Relaxed structures: Cmcm HfTe5(010) on Fm-3m Al(110)

2 cells of HfTe5(010) on 10 of Al(110), with [100] along [001]; the film is strained by +2.6% and −0.4% in the plane and −0.3% along its normal. The learned potential PET-MAD placed the film on the substrate, for up to three pairs of terminations. DFT then relaxed up to 6 Å on each side of the interface, with the rest of the substrate held and the rest of the film rigid, and the same atoms of each slab alone.

The interface (90 Al, 8 Hf and 40 Te atoms), relaxed in r2SCAN+rVV10:
138
Lattice="0 7.9555 0 -14.0635 0 0 0 0 40.32" pbc="T T F"
Al -11.251 0.001 7.217
Al -8.438 0.001 7.217
Al -5.626 0.001 7.217
Al -2.813 0.001 7.217
Al 0 0.001 7.217
Al -11.251 3.978 7.217
Al -8.438 3.978 7.217
Al -5.626 3.978 7.217
Al -2.813 3.978 7.217
Al 0 3.978 7.217
Al -12.658 1.988 8.537
Al -9.845 1.988 8.537
Al -7.033 1.988 8.537
Al -4.22 1.988 8.537
Al -1.407 1.988 8.537
Al -12.658 5.965 8.537
Al -9.845 5.965 8.537
Al -7.033 5.965 8.537
Al -4.22 5.965 8.537
Al -1.407 5.965 8.537
Al -11.25 3.976 10.009
Al -8.437 3.976 10.009
Al -5.624 3.976 10.009
Al -2.812 3.976 10.009
Al 0.001 3.976 10.009
Al -11.25 7.954 10.009
Al -8.437 7.954 10.009
Al -5.624 7.954 10.009
Al -2.812 7.954 10.009
Al 0.001 7.954 10.009
Al -12.656 1.987 11.379
Al -9.843 1.987 11.379
Al -7.031 1.987 11.379
Al -4.218 1.987 11.379
Al -1.405 1.987 11.379
Al -12.656 5.965 11.379
Al -9.843 5.965 11.379
Al -7.031 5.965 11.379
Al -4.218 5.965 11.379
Al -1.405 5.965 11.379
Al -11.251 0 12.819
Al -8.438 0 12.819
Al -5.625 0 12.819
Al -2.813 0 12.819
Al 0 0 12.819
Al -11.251 3.978 12.819
Al -8.438 3.978 12.819
Al -5.625 3.978 12.819
Al -2.813 3.978 12.819
Al 0 3.978 12.819
Al -7.025 1.99 14.242
Al -1.413 1.99 14.242
Al -7.025 5.968 14.242
Al -1.413 5.968 14.242
Al -12.656 1.99 14.269
Al -9.846 1.99 14.271
Al -4.22 1.99 14.253
Al -12.656 5.968 14.269
Al -9.846 5.968 14.271
Al -4.22 5.968 14.253
Al -8.431 0.002 15.639
Al -0.009 0.003 15.636
Al -8.431 3.98 15.639
Al -0.009 3.98 15.636
Al -11.25 0.004 15.677
Al -5.631 0.002 15.662
Al -2.81 0.002 15.661
Al -11.25 3.981 15.677
Al -5.631 3.979 15.662
Al -2.811 3.98 15.661
Al -6.999 1.991 17.125
Al -4.222 1.991 17.121
Al -1.444 1.992 17.124
Al -6.999 5.969 17.125
Al -4.222 5.969 17.121
Al -1.444 5.969 17.124
Al -12.659 1.995 17.153
Al -9.847 1.995 17.154
Al -12.659 5.973 17.153
Al -9.847 5.973 17.154
Al -8.325 0.003 18.404
Al -0.117 0.004 18.399
Al -8.325 3.981 18.404
Al -0.116 3.981 18.399
Al -5.591 0.002 18.481
Al -2.852 0.002 18.478
Al -5.591 3.98 18.481
Al -2.852 3.98 18.478
Al -11.272 0.009 18.576
Al -11.272 3.987 18.576
Te -13.006 0.038 20.8
Te -9.576 0.037 20.775
Te -13.006 4.016 20.8
Te -9.576 4.014 20.774
Te -4.251 2.029 22.084
Te -4.251 6.007 22.084
Hf -11.29 2.028 22.235
Hf -11.29 6.006 22.235
Te -6.756 0.039 22.782
Te -1.756 0.042 22.802
Te -6.756 4.017 22.782
Te -1.757 4.019 22.802
Te -13.907 2.03 23.875
Te -8.669 2.028 23.857
Te -13.907 6.007 23.875
Te -8.669 6.005 23.857
Hf -4.262 0.04 24.332
Hf -4.262 4.018 24.332
Te -11.282 0.04 24.397
Te -11.282 4.017 24.397
Te -5.644 2.024 25.972
Te -2.891 2.034 25.983
Te -5.644 6.002 25.972
Te -2.891 6.012 25.983
Te -12.674 2.019 28.105
Te -9.922 2.035 28.102
Te -12.674 5.997 28.105
Te -9.922 6.013 28.102
Te -4.302 0.046 29.404
Te -4.302 4.023 29.404
Hf -11.295 0.039 29.801
Hf -11.295 4.016 29.801
Te -6.871 2.042 30.085
Te -1.642 2.034 30.079
Te -6.871 6.019 30.085
Te -1.642 6.011 30.079
Te -13.918 0.048 31.27
Te -8.657 0.048 31.264
Te -13.918 4.026 31.27
Te -8.657 4.025 31.264
Hf -4.263 2.036 31.58
Hf -4.263 6.014 31.58
Te -11.328 2.024 31.986
Te -11.328 6.001 31.986
Te -5.641 0.049 33.275
Te -2.892 0.046 33.283
Te -5.641 4.027 33.275
Te -2.892 4.024 33.283

The strained slab of Cmcm HfTe5(010) alone (8 Hf and 40 Te atoms), relaxed in r2SCAN+rVV10:
48
Lattice="0 7.9555 0 -14.0635 0 0 0 0 25.6" pbc="T T F"
Te -12.669 0.049 6.529
Te -9.921 0.048 6.534
Te -12.669 4.027 6.529
Te -9.921 4.026 6.534
Te -4.263 2.035 7.859
Te -4.263 6.013 7.859
Hf -11.298 2.037 8.213
Hf -11.298 6.015 8.213
Te -6.875 0.046 8.563
Te -1.662 0.05 8.556
Te -6.874 4.023 8.562
Te -1.662 4.029 8.557
Te -13.908 2.039 9.712
Te -8.696 2.037 9.719
Te -13.908 6.018 9.712
Te -8.695 6.014 9.718
Hf -4.266 0.044 10.052
Hf -4.266 4.022 10.051
Te -11.291 0.048 10.401
Te -11.292 4.026 10.401
Te -5.643 2.028 11.727
Te -2.89 2.037 11.738
Te -5.643 6.005 11.727
Te -2.89 6.015 11.738
Te -12.673 2.022 13.86
Te -9.92 2.038 13.857
Te -12.673 6 13.86
Te -9.92 6.016 13.857
Te -4.301 0.049 15.159
Te -4.301 4.027 15.159
Hf -11.294 0.042 15.556
Hf -11.294 4.02 15.556
Te -6.87 2.045 15.84
Te -1.641 2.037 15.834
Te -6.87 6.023 15.84
Te -1.641 6.015 15.834
Te -13.917 0.052 17.025
Te -8.656 0.051 17.02
Te -13.917 4.029 17.025
Te -8.656 4.029 17.02
Hf -4.262 2.039 17.335
Hf -4.262 6.017 17.335
Te -11.327 2.027 17.741
Te -11.327 6.005 17.741
Te -2.89 0.049 19.038
Te -5.64 0.052 19.03
Te -5.64 4.03 19.03
Te -2.89 4.027 19.038
